Relaxed point defects in Ga2MgGeP4 (Pmn21)

Each is one defect in a periodic cell, named by the atoms that it adds and removes. Nearby atoms may have rearranged, and its site needn't be the most stable one. Unless it was free, the lattice is the bulk crystal's, which may come from another functional.

Mg in place of one P atom (Ga16Ge8Mg9P31, charge +5), relaxed in r2SCAN:
64
Lattice="7.8603 6.7181 -6.4145 7.8603 -6.7181 -6.4145 -7.8603 6.7181 -6.4145" pbc="T T T"
P 7.86 5.786 -16.694
Ga 5.983 4.559 -15.96
Ga 9.738 4.561 -15.961
Mg 3.898 7.811 -15.991
P 7.86 1.291 -13.635
P 5.786 4.472 -13.628
P 9.935 4.471 -13.629
P 2.05 11.234 -13.626
P 4.03 1.021 -13.538
P 11.69 1.023 -13.539
P 2.048 4.426 -13.546
P 3.899 7.809 -13.437
Ga 2.112 2.14 -12.914
Ga 1.94 9.032 -12.856
Ga 5.903 2.283 -12.801
Ga 9.817 2.283 -12.8
Ge 3.932 5.566 -12.788
Mg 7.861 5.632 -12.808
Mg -0.002 12.401 -12.798
Mg 0.002 3.769 -11.816
P -1.132 9.18 -10.566
P 1.135 9.181 -10.567
P -1.803 2.333 -10.477
P 1.808 2.327 -10.477
P 5.937 2.372 -10.457
P 9.783 2.373 -10.455
P 3.973 5.564 -10.459
P 3.874 -1.275 -10.449
P 11.845 -1.278 -10.448
P 7.859 5.747 -10.287
P 7.86 -0.958 -10.233
Ge 7.86 1.373 -9.702
Ga 5.867 -2.213 -9.597
Ga 9.85 -2.214 -9.596
Mg 3.965 1.094 -9.572
Ga 5.955 4.56 -9.57
Ga 9.764 4.562 -9.57
Mg -3.8 7.912 -9.634
Mg 3.793 7.914 -9.636
Ge 0.001 1.221 -9.476
Ge 0.001 7.283 -9.486
Ga -2.435 4.266 -9.399
Ga 2.432 4.266 -9.403
Mg 7.859 -0.933 -7.63
P 7.861 1.452 -7.392
P 7.86 -5.389 -7.246
P -0.002 1.296 -7.178
P -2.047 4.439 -7.156
P 2.049 4.44 -7.158
P 5.807 4.515 -7.211
P 5.81 -2.293 -7.133
P 3.962 1.092 -7.019
Ga 5.748 -4.579 -6.498
Ge 3.928 -1.152 -6.373
Ga 5.923 2.314 -6.441
Ge -3.933 5.535 -6.369
Ge 3.932 5.538 -6.368
Mg 0.002 5.689 -6.355
Ga -1.984 2.233 -6.323
Ga 1.982 2.233 -6.326
P 3.886 -1.155 -4.043
P -1.908 2.311 -3.966
P 1.905 2.311 -3.968
Ge -0.001 1.234 -3.161

Mg in place of one P atom (Ga16Ge8Mg9P31, charge +4, atomic moments summing to 0.4 μB), loosely relaxed in r2SCAN:
64
Lattice="7.8603 6.7181 -6.4145 7.8603 -6.7181 -6.4145 -7.8603 6.7181 -6.4145" pbc="T T T"
P 7.86 5.77 -16.699
Ga 5.969 4.574 -15.963
Ga 9.751 4.574 -15.963
Mg 3.876 7.783 -15.965
P 7.86 1.309 -13.601
P 5.776 4.485 -13.623
P 9.944 4.485 -13.623
P 2.065 11.243 -13.628
P 4.011 1.042 -13.548
P 11.709 1.041 -13.548
P 2.04 4.427 -13.535
P 3.897 7.818 -13.426
Ga 2.077 2.147 -12.883
Ga 1.94 9.045 -12.854
Ga 5.888 2.289 -12.799
Ga 9.832 2.29 -12.799
Ge 3.919 5.575 -12.776
Mg 7.86 5.638 -12.808
Mg 0.001 12.405 -12.808
Mg 0.002 3.885 -11.602
P -1.133 9.205 -10.565
P 1.134 9.204 -10.565
P 3.897 -1.291 -10.465
P 11.823 -1.291 -10.465
P -1.87 2.222 -10.469
P 1.875 2.218 -10.468
P 5.929 2.361 -10.453
P 9.792 2.361 -10.452
P 3.914 5.532 -10.45
P 7.859 5.714 -10.286
P 7.861 -0.964 -10.208
Ge 7.86 1.375 -9.7
Mg -3.797 7.897 -9.656
Mg 3.795 7.895 -9.656
Ga 5.876 -2.236 -9.581
Ga 9.845 -2.237 -9.581
Ga 5.915 4.549 -9.57
Ga 9.803 4.549 -9.57
Mg 3.986 1.064 -9.548
Ge 0.002 1.205 -9.514
Ga -2.202 4.312 -9.501
Ga 2.185 4.32 -9.512
Ge -0.001 7.312 -9.46
Mg 7.861 -0.932 -7.583
P 7.86 1.463 -7.388
P 7.86 -5.392 -7.264
P 0 1.291 -7.206
P -2.02 4.452 -7.194
P 2.019 4.452 -7.199
P 5.797 4.526 -7.213
P 5.821 -2.29 -7.12
P 3.964 1.1 -7.01
Ga 5.783 -4.571 -6.471
Ge 3.942 -1.143 -6.361
Ga 1.97 2.255 -6.351
Ga 5.92 2.328 -6.438
Ge -3.906 5.544 -6.394
Ge 3.905 5.542 -6.396
Ga -1.97 2.253 -6.35
Mg 0.002 5.693 -6.327
P 3.944 -1.185 -4.035
P -1.9 2.297 -3.986
P 1.897 2.297 -3.987
Ge -0.001 1.208 -3.175

Mg in place of one Ge atom (Ga16Ge7Mg9P32, charge -2), relaxed in r2SCAN:
64
Lattice="7.8603 6.7181 -6.4145 7.8603 -6.7181 -6.4145 -7.8603 6.7181 -6.4145" pbc="T T T"
P 7.859 5.521 -16.735
Ga 5.949 4.399 -16.072
Ga 9.771 4.401 -16.072
P 7.861 1.291 -13.711
P 5.81 4.43 -13.673
P 9.909 4.431 -13.673
P 2.056 4.489 -13.672
P 2.049 11.165 -13.662
P 3.938 1.036 -13.538
P 11.783 1.033 -13.538
P 3.964 7.772 -13.529
Mg 7.86 5.671 -12.85
Ga 5.874 2.239 -12.825
Ga 9.849 2.24 -12.825
Ga 2.016 2.292 -12.812
Ge 3.949 5.54 -12.838
Mg 0.001 5.646 -12.807
Ga 1.999 8.951 -12.84
Mg 0.001 12.363 -12.793
P 3.902 -1.297 -10.497
P 11.817 -1.297 -10.497
P -1.971 2.329 -10.514
P 1.97 2.327 -10.515
P 3.97 5.482 -10.501
P -1.899 8.908 -10.468
P 1.898 8.909 -10.468
P 5.982 2.26 -10.447
P 9.74 2.26 -10.448
P 7.86 -1.027 -10.345
P 0.001 5.645 -10.287
P 7.86 5.672 -10.306
Mg 3.896 1.089 -9.654
Mg 11.824 1.089 -9.654
Ga 2.005 4.45 -9.651
Ga -2.006 4.452 -9.651
Ga 5.902 -2.201 -9.618
Ga 9.819 -2.202 -9.618
Mg -0.001 1.174 -9.627
Ge 7.861 1.195 -9.633
Ga 5.911 4.472 -9.623
Ga 9.81 4.472 -9.623
Mg 3.956 7.8 -9.624
Ge 0 7.874 -9.64
P 7.859 -5.405 -7.257
P 5.805 -2.229 -7.257
P 7.859 1.284 -7.295
P -2.068 4.438 -7.253
P 2.067 4.439 -7.254
P 0 1.299 -7.169
P 5.813 4.448 -7.248
P 3.897 1.053 -7.114
Mg 0 5.634 -6.475
Ga 5.842 -4.426 -6.397
Ge 3.912 -1.179 -6.424
Ga -1.936 2.242 -6.354
Ga 1.936 2.243 -6.355
Ga 5.86 2.233 -6.425
Ge -3.928 5.527 -6.417
Ge 3.929 5.525 -6.417
P 3.889 -1.236 -4.087
P -1.878 2.309 -3.988
P 1.879 2.309 -3.989
Mg 3.903 1.082 -3.209
Ge 0.001 1.203 -3.174
